Relaxed structures: amorphous As40Sb23Se37

A learned potential made each cell by melting and quenching, and DFT then relaxed it at 0 K.

A cell of the glass, with its volume free (As39Sb23Se36), relaxed in r2SCAN+rVV10:
98
Lattice="14.17 0 0 0 14.17 0 0 0 14.17" pbc="T T T"
Se 3.178 9.923 0.143
Sb 3.026 0.139 0.3
Se 9.108 10.104 0.29
Se 6.615 7.422 0.747
Se 5.068 12.817 0.975
As 7.848 0.788 1.148
Se 13.923 1.406 1.074
Se 7.592 4.079 1.157
Se 2.959 6.141 1.284
Sb 1.059 4.311 1.382
As 11.011 12.816 1.39
As 10.851 2.674 1.504
Sb 8.846 6.29 1.652
Se 1.345 12.926 1.862
Se 4.158 2.081 2.158
Se 13.204 5.674 2.314
Sb 7.686 10.997 2.287
As 12.016 0.684 2.367
As 5.786 0.409 2.521
Sb 2.846 10.938 2.546
Sb 12.992 10.905 2.54
As 8.96 13.324 2.641
As 8.676 2.566 2.696
Sb 11.133 8.716 3.141
As 12.193 3.76 3.379
Se 0.855 9.462 3.404
Sb 4.733 8.175 3.718
Se 5.893 5.861 4.008
Se 9.085 9.929 4.23
Se 10.408 5.008 4.309
Se 1.431 4.359 4.638
As 12.017 12.257 4.649
Se 2.587 7.46 5.044
As 6.285 13.173 5.114
As 3.802 13.555 5.059
As 1.344 2.051 5.201
As 6.919 1.403 5.436
As 7.796 6.447 5.384
As 3.799 1.856 5.498
Se 12.074 8.236 5.5
As 0.019 13.043 5.566
Se 9.291 1.041 5.738
As 5.868 9.647 5.71
Sb 3.274 5.257 6.267
Sb 10.062 3.426 6.598
As 3.686 10.331 6.708
Sb 11.798 10.528 6.698
Sb 12.776 0.858 6.797
Se 7.76 4.59 6.916
As 6.577 7.761 7.109
Se 0.143 11.338 7.264
As 0.782 7.91 7.427
As 3.029 13.424 7.404
As 0.721 2.232 7.648
As 13.652 4.387 7.625
As 6.689 12.747 7.562
Se 8.715 8.608 7.817
As 6.408 1.03 7.875
As 3.964 1.453 7.977
As 1.494 5.694 8.291
As 3.037 8.51 8.323
As 4.577 11.872 8.464
Se 11.989 13.989 9.021
Se 13.289 8.366 9.195
Se 9.442 2.88 9.361
Se 4.904 4.291 9.58
Sb 7.636 9.989 9.775
Se 9.766 11.48 9.802
Se 13.007 3.987 9.935
Sb 10.602 5.097 9.948
Sb 0.076 13.137 9.914
As 5.283 6.624 10.071
Sb 8.472 13.714 10.261
As 7.713 6.341 10.407
As 2.765 9.563 10.55
Sb 0.171 10.231 10.61
Sb 6.778 2.784 10.754
As 4.849 13.905 11.092
Sb 1.956 4.292 11.615
As 8.687 8.274 11.58
As 2.175 7.416 11.684
Se 6.78 12.523 11.818
Se 1.452 1.697 11.929
Se 3.172 12.673 12.156
Se 9.852 0.567 12.291
As 7.531 4.825 12.336
As 4.527 7.11 12.363
As 9.969 4.316 12.501
Se 13.466 13.372 12.514
Se 5.106 1.647 12.603
Sb 13.177 1.939 12.731
Se 13.41 9.707 12.867
Sb 10.916 12.478 12.87
Se 14.138 4.913 13.204
As 7.138 9.134 13.35
Sb 4.172 4.706 13.571
Se 10.451 6.33 13.75
Sb 1.262 8.225 14.114

A cell of the glass, with its volume free (As41Sb23Se38), relaxed in r2SCAN+rVV10:
102
Lattice="14.1944 0 0 0 14.1944 0 0 0 14.1944" pbc="T T T"
As 7.256 1.531 0.209
Se 6.666 7.427 0.527
Se 7.934 11.866 0.61
As 4.602 13.293 0.585
Sb 8.536 3.946 0.722
As 4.359 6.717 0.79
As 1.358 8.79 1.047
Sb 13.395 3.515 1.13
As 4.525 10.842 1.085
As 2.257 1.438 1.169
Se 12.651 12.011 1.407
As 9.721 0.428 1.579
Sb 9.604 10.191 1.847
Se 1.027 5.172 1.889
As 2.181 10.978 1.87
As 4.622 3.372 1.967
Se 9.716 6.475 2.057
Se 0.121 1.313 2.307
Se 10.177 2.678 2.313
As 3.446 14.052 2.664
Se 6.788 4.169 2.77
As 11.755 13.759 2.848
Sb 13.464 6.909 2.995
As 5.36 1.334 3.146
Sb 6.911 7.084 3.072
Se 4.168 7.496 3.069
Se 8.34 13.827 3.457
Se 7.907 9.624 3.71
As 10.057 12.167 3.761
Se 12.17 9.567 3.867
As 9.754 5.732 4.307
Se 4.907 11.705 4.263
Sb 2.879 10.089 4.356
As 12.111 5.085 4.525
As 3.84 4.398 4.812
As 1.603 3.226 4.931
Se 1.097 7.082 4.883
Se 1.069 11.902 5.303
As 4.965 2.249 5.422
Sb 12.143 1.845 5.568
Sb 9.658 8.177 5.598
As 2.773 1.194 5.876
Sb 12.941 10.441 6.134
Se 9.668 2.376 6.208
Se 7.134 7.775 6.465
Sb 9.816 12.732 6.538
Sb 5.902 11.166 6.603
Se 12.278 13.498 6.556
As 14.01 7.768 6.767
As 12.552 5.718 6.882
Sb 7.007 5.222 6.99
Se 3.815 7.349 7.078
Se 5.809 13.706 7.075
As 1.109 3.986 7.239
As 4.314 5.004 7.164
Se 10.341 10.532 7.643
Se 10.504 6.538 7.706
Se 3.705 10.322 7.682
Sb 2.092 12.356 7.775
As 13.235 2.794 7.972
As 2.544 2.156 8.179
As 0.528 0.747 8.261
Sb 10.027 3.039 8.707
Sb 1.707 6.872 8.656
As 0.303 10.536 8.845
Se 5.831 2.191 9.288
Se 10.337 0.639 9.532
Se 6.862 5.83 9.532
Sb 8.145 8.215 9.552
Sb 6.443 13.892 9.63
Se 5.883 9.443 10.04
Se 1.736 9.102 10.114
As 13.958 4.981 10.181
As 12.962 11.383 10.601
Se 0.586 14.171 10.56
As 12.088 9.046 10.651
Se 4.199 12.952 10.654
Sb 7.642 3.231 10.874
Se 3.41 4.518 10.966
Sb 11.546 5.473 11.131
Se 9.23 11.032 11.116
Sb 12.084 1.608 11.322
Sb 2.925 0.843 11.556
Se 8.889 7.502 11.987
As 13.771 7.956 12.15
Se 7.916 0.887 12.229
Sb 1.246 5.096 12.373
As 6.147 9.371 12.414
As 10.366 9.365 12.443
Se 10.551 3.427 12.529
As 0.38 11.432 12.494
As 7.327 11.592 12.506
Sb 5.505 4.711 12.556
As 3.901 10.331 12.947
Se 11.332 13.858 12.867
Se 0.355 2.716 13.113
Se 12.235 6.532 13.428
As 2.934 8.122 13.46
As 13.515 13.37 13.803
As 2.332 13.681 13.841
As 5.036 2.447 13.89
As 13.621 9.66 13.924

A cell of the glass, with its volume free (As39Sb23Se36), relaxed in r2SCAN+rVV10:
98
Lattice="14.0014 0 0 0 14.0014 0 0 0 14.0014" pbc="T T T"
As 8.604 10.445 0.14
As 4.909 7.656 0.234
Se 2.219 0.189 0.386
Sb 9.031 0.298 0.369
As 13.894 5.238 0.538
As 8.541 7.015 0.677
Se 8.944 2.877 0.766
As 11.486 5.497 1.007
Se 3.051 10.576 1.011
Sb 0.7 11.738 1.123
As 1.067 7.244 1.321
As 9.958 8.871 1.514
As 13.517 9.219 1.493
Se 5.187 13.564 1.509
As 6.601 10.364 1.575
Se 11.48 12.257 1.643
Se 6.163 4.466 1.904
As 3.028 3.341 2.021
As 6.621 7.915 2.005
As 0.583 3.612 2.378
As 7.351 13.895 2.48
Sb 4.108 5.735 2.935
As 3.939 11.004 3.24
As 8.062 11.537 3.221
As 11.235 4.53 3.314
As 13.319 0.614 3.474
Sb 11.973 10.348 3.572
Sb 2.09 0.739 3.674
Se 8.986 5.156 3.886
As 1.831 12.077 4.03
Sb 9.966 1.218 4.32
Se 1.29 4.865 4.297
Se 3.327 8.908 4.374
As 12.241 6.414 4.651
As 12.938 12.581 4.877
Se 9.288 8.881 4.971
Se 5.975 1.712 5.144
Se 6.644 11.523 5.171
As 12.368 2.116 5.259
Se 5.065 5.825 5.338
As 5.487 8.232 5.276
As 10.512 12.851 5.474
Se 13.902 9.095 5.576
As 13.615 4.852 6.036
Se 2.174 1.809 6.136
Sb 9.957 6.447 6.051
As 8.102 1.229 6.284
As 1.815 12.443 6.437
Sb 8.494 10.574 6.838
Se 4.146 12.579 7.024
As 8.138 3.571 7.131
As 1.482 10.06 7.12
Sb 4.446 1.238 7.231
Sb 13.153 0.518 7.341
Se 1.281 6.234 7.255
Sb 11.853 9.889 7.517
Se 10.457 3.965 7.577
Se 4.885 8.764 7.606
Se 10.786 13.51 7.796
Se 12.028 7.347 8.15
Sb 2.118 4.216 8.697
Se 4.522 5.254 8.707
Sb 8.034 6.67 8.728
As 6.986 9.146 8.692
Se 13.878 10.821 8.819
Se 7.287 12.862 8.86
Se 7.44 2.49 9.197
Se 13.144 2.45 9.278
Sb 1.878 8.379 9.834
Se 10.362 10.107 9.921
Sb 4.753 11.706 9.915
As 10.846 2.347 10.141
Sb 10.4 7.529 10.221
Sb 5.698 3.866 10.536
Se 3.858 13.996 10.892
Sb 13.884 0.134 11.028
As 1.147 5.012 11.104
Se 2.636 10.543 11.059
Sb 8.245 12.301 11.082
Se 7.301 5.829 11.173
Se 11.317 0.319 11.528
Se 13.824 8.101 11.49
Se 11.028 4.198 11.747
As 2.927 6.621 11.673
Sb 5.934 8.457 11.826
As 2.507 3.171 12.125
Se 7.409 0.563 12.335
Se 6.016 11.192 12.251
Se 13.961 11.712 12.555
As 8.441 8.477 12.703
As 1.646 8.249 13.106
Sb 11.409 11.37 13.177
Sb 4.725 0.924 13.275
Sb 0.522 1.818 13.317
As 5.386 5.216 13.771
As 11.78 8.777 13.818
As 11.199 3.234 13.966
As 2.932 4.744 13.997

A cell of the glass, with its volume free (As41Sb23Se38), relaxed in r2SCAN+rVV10:
102
Lattice="14.368 0 0 0 14.368 0 0 0 14.368" pbc="T T T"
Se 7.71 1.46 0.09
Sb 7.33 11.072 0.151
Se 6.416 8.571 0.255
Se 12.744 10.663 0.399
As 12.776 13.1 0.434
As 10.323 13.45 0.408
Se 10.68 4.896 0.505
Se 3.957 2.669 0.741
Se 2.891 13.196 0.672
As 5.28 13.897 0.736
Se 6.785 5.104 0.86
As 3.39 9.536 0.888
Sb 13.179 5.316 1.239
As 10.765 1.221 1.563
Sb 3.688 7.083 1.974
Sb 8.539 2.886 2.069
Sb 9.068 7.369 2.231
Sb 1.03 9.769 2.214
Se 6.116 12.179 2.169
As 14.17 1.31 2.362
As 4.619 1.176 2.476
Se 8.664 9.873 2.807
As 13.306 13.372 2.867
As 1.937 3.816 3.032
Se 1.277 7.279 2.998
Se 12.781 2.922 3.585
As 11.273 0.149 3.736
Se 6.52 2.052 3.654
As 1.808 1.423 3.782
Se 9.598 12.805 3.767
Se 11.144 7.33 3.877
Sb 10.95 10.558 3.918
Se 2.613 10.945 3.859
Se 7.415 6.433 3.985
Sb 4.1 4.417 4.475
Sb 0.173 4.376 4.991
As 10.076 4.248 5.139
Se 4.389 13.8 5.285
Se 13.876 8.796 5.61
As 6.814 13.905 5.585
Sb 9.347 6.725 5.723
Se 2.787 6.284 5.912
As 1.145 2.141 6.099
As 9.659 1.063 6.242
Sb 1.753 10.085 6.229
As 8.254 3.089 6.347
Se 7.053 11.569 6.28
Se 0.641 12.527 6.317
As 3.527 2.67 6.52
Se 10.307 10.181 6.454
Sb 4.576 11.814 6.954
As 11.365 4.314 7.25
Sb 12.673 10.074 7.534
As 11.624 1.851 7.568
As 3.506 4.883 7.728
Se 5.91 4.943 7.769
As 6.52 0.684 7.854
As 8.847 0.098 8.396
As 9.173 4.082 8.423
Se 0.258 4.456 8.461
Sb 0.09 13.81 8.502
Sb 0.441 7.102 8.677
As 12.234 7.842 9.094
As 5.448 13.183 9.093
Se 11.881 13.212 9.112
As 3.288 0.004 9.285
Sb 6.718 7.04 9.297
Se 1.746 10.203 9.299
Se 4.294 8.081 9.386
As 10.046 2.004 9.504
Sb 9.115 10.97 9.946
As 4.357 2.054 10.165
Sb 3.365 5.833 10.4
As 0.613 11.931 10.409
Se 11.786 4.986 10.938
Se 13.729 1.503 11.042
Sb 14.257 4.25 11.078
Se 8.527 8.874 11.229
As 12.968 8.989 11.151
As 0.984 6.78 11.317
As 11.342 10.854 11.445
As 2.419 13.352 11.37
As 12.326 13.148 11.483
Se 8.423 12.979 11.559
Se 5.795 0.947 11.655
Se 2.687 2.927 11.717
As 5.963 6.251 11.779
Se 8.586 3.978 11.918
As 5.354 8.593 12.393
As 10.276 14.303 12.38
Se 5.557 11.907 12.641
Sb 1.212 1.009 12.827
Sb 11.039 3.294 12.796
As 11.557 7.816 12.852
As 2.931 8.29 13.145
As 3.258 11.69 13.205
Sb 8.194 6.161 13.312
Sb 5.985 3.114 13.376
As 10.656 10.068 13.676
Se 13.989 3.599 13.839
Se 2.877 6.058 14.087
Se 13.505 7.55 14.24

A cell of the glass, with its volume free (As39Sb23Se36), relaxed in r2SCAN+rVV10:
98
Lattice="14.2643 0 0 0 14.2643 0 0 0 14.2643" pbc="T T T"
As 0.999 13.245 0.112
As 7.708 6.53 0.275
Se 4.323 13.416 0.437
Se 10.755 9.438 0.544
As 9.843 0.725 0.731
As 10.146 6.35 0.733
Sb 0.918 7.937 0.737
As 10.74 3.945 0.972
As 10.662 11.761 1.245
Se 5.609 3.228 1.535
As 2.627 2.472 1.651
Se 3.594 6.195 1.819
Se 7.261 8.329 1.832
As 4.805 11.516 1.828
Se 0.183 2.126 2.012
Sb 7.652 13.965 2.039
As 2.382 10.898 2.182
As 3.733 0.387 2.462
Se 13.511 7.993 2.722
Se 12.525 11.651 2.732
Se 8.843 11.721 2.837
Sb 1.413 13.335 2.815
Sb 9.514 7.654 3.053
As 10.014 3.397 3.281
As 4.744 4.556 3.283
Sb 13.98 5.556 3.498
As 11.621 1.553 3.81
Se 2.816 3.198 3.965
Se 8.005 5.861 4.207
As 7.727 0.93 4.436
Sb 2.355 9.358 4.377
As 11.507 4.955 4.552
Sb 11.198 11.76 5.035
As 9.995 0.159 5.055
As 6.486 13.189 5.094
As 12.678 2.972 5.539
Se 12.005 9.042 5.466
Se 13.452 13.144 5.521
As 2.78 13.282 5.73
Se 8.655 9.673 5.825
Se 0.176 6.204 5.985
Se 3.529 11.026 6.037
As 4.865 0.376 6.13
As 5.726 7.841 6.096
Sb 0.134 8.816 6.366
Sb 9.075 5.979 6.548
Se 8.788 3.46 6.977
As 5.515 4.394 6.963
As 3.466 7.858 7.031
As 3.215 5.395 7.129
Se 10.391 0.395 7.41
Sb 6.531 10.106 7.392
Sb 11.176 2.827 7.763
As 6.656 6.384 7.834
Sb 10.194 9.025 7.833
As 13.634 13.609 7.877
As 1.881 13.521 8.038
Se 2.013 1.676 8.133
As 13.203 11.21 8.327
Se 10.804 11.507 8.371
Se 5.438 13.993 8.437
As 13.021 6.811 9.168
Se 3.822 8.948 9.179
As 4.933 3.54 9.293
Se 7.921 9.226 9.398
As 3.148 5.201 9.604
Sb 3.817 1.103 9.94
Se 9.886 5.536 10.09
Se 0.365 8.339 10.155
As 13.476 4.579 10.312
Sb 7.908 1.826 10.366
Sb 4.956 7.075 10.526
Se 6.679 4.09 10.809
As 11.225 7.39 10.79
Sb 13.225 10.524 10.923
Se 1.226 11.707 10.922
Sb 6.987 12.413 11.223
As 11.575 5.185 11.813
Sb 1.123 5.813 11.822
Se 4.726 11.211 11.754
Se 12.396 13.595 11.919
As 9.98 2.371 11.961
Se 6.411 0.59 12.141
Se 7.879 7.694 12.437
Sb 9.834 14.008 12.463
Se 2.735 3.799 12.562
Sb 9.436 9.813 12.567
Se 3.583 7.612 12.783
Se 1.841 0.921 13.252
Sb 1.947 10.972 13.315
As 7.784 11.629 13.642
As 13.975 1.969 13.904
Sb 4.581 5.251 13.865
Sb 5.664 9.983 13.928
Se 13.887 9.974 13.917
Se 13.902 5.943 13.982
As 8.806 2.797 14.115
As 12.913 13.976 14.235

A cell of the glass, with its volume free (As41Sb23Se38), relaxed in r2SCAN+rVV10:
102
Lattice="14.3581 0 0 0 14.3581 0 0 0 14.3581" pbc="T T T"
Se 5.964 11.272 0.229
Sb 11.183 10.459 0.34
Sb 3.504 12.244 0.293
As 7.117 5.801 0.481
As 7.358 0.213 0.701
Sb 2.454 4.162 0.692
As 9.851 14.334 0.665
As 7.769 2.696 0.755
Se 7.781 8.103 0.754
Se 4.396 2.602 1.41
Sb 13.639 7.154 1.43
Sb 5.468 9.098 1.641
Se 3.187 6.429 1.759
Se 2.45 10.326 1.848
Se 9.257 11.535 1.828
As 13.067 13.436 1.801
As 11.654 2.395 1.906
As 10.154 5.969 1.922
Se 1.038 14.037 2.207
As 12.911 11.04 2.36
Se 11.4 7.95 2.564
Se 0.881 3.807 2.718
As 6.348 6.016 2.839
As 10.072 0.861 3.002
Se 4.394 13.375 3.062
As 11.519 4.438 3.327
Se 0.581 8.06 3.498
Sb 4.962 3.834 3.616
As 10.837 11.497 3.684
As 5.95 11.598 3.746
Sb 2.13 12.121 3.706
As 8.642 6.192 3.878
As 11.848 13.755 3.918
Se 6.682 1.994 4.268
Sb 1.733 2 4.585
As 9.452 3.942 4.6
Se 13.545 2.238 5.022
As 7.689 12.842 4.987
Sb 0.053 6.038 5.054
As 4.416 10.709 5.387
As 4.911 0.882 5.536
Se 5.926 8.862 5.688
As 12.099 7.094 5.897
As 12.629 9.518 5.861
As 8.574 10.859 6.195
As 0.691 9.663 6.44
Se 9.838 1.046 6.74
Se 2.4 3.639 6.661
Sb 13.334 0.48 6.949
As 10.307 4.575 6.863
As 6.417 13.784 6.863
Se 1.557 14.211 6.878
Se 10.489 12.056 7.176
Sb 4.872 2.854 7.348
As 0.91 7.403 7.25
Se 6.614 5.955 7.538
As 4.855 12.004 7.465
Sb 3.72 7.246 7.621
Sb 9.089 6.825 7.682
Sb 8.579 2.881 8.03
Sb 6.595 10.048 8.077
As 12.984 6.982 8.259
As 11.982 9.24 8.268
As 9.32 13.755 8.415
Se 13.438 2.274 8.782
Sb 14.154 10.719 8.823
Sb 1.841 1.666 8.923
Se 3.967 9.228 9.096
Se 4.555 1.28 9.355
Se 3.404 5.484 9.571
Sb 5.931 5.041 9.95
Sb 11.572 4.447 9.985
As 11.06 0.159 10.107
Se 9.418 5.98 10.138
Se 0.941 8.928 10.321
Se 9.84 2.268 10.407
Sb 9.559 11.001 10.521
Se 1.18 13.836 10.543
Se 6.56 11.46 10.691
Sb 3.801 12.709 10.871
Se 12.172 10.769 11.284
As 0.349 4.46 11.417
Se 2.213 2.953 11.717
As 6.754 6.938 11.652
Sb 13.46 8.001 11.914
As 9.854 13.287 11.947
As 6.49 9.592 12.263
Se 2.81 10.929 12.468
As 6.933 0.41 12.572
Se 11.554 5.042 12.571
Se 1.131 6.376 12.615
Se 8.91 9.566 12.581
Se 12.934 1.527 12.701
Se 4.464 0.107 12.774
Sb 1.091 0.797 12.794
Se 6.949 2.81 12.835
As 11.969 12.498 12.999
As 5.181 5.999 13.287
As 13.426 3.799 13.406
As 3.847 7.825 14.231
Se 14.127 9.197 14.179
As 10.112 2.396 14.31
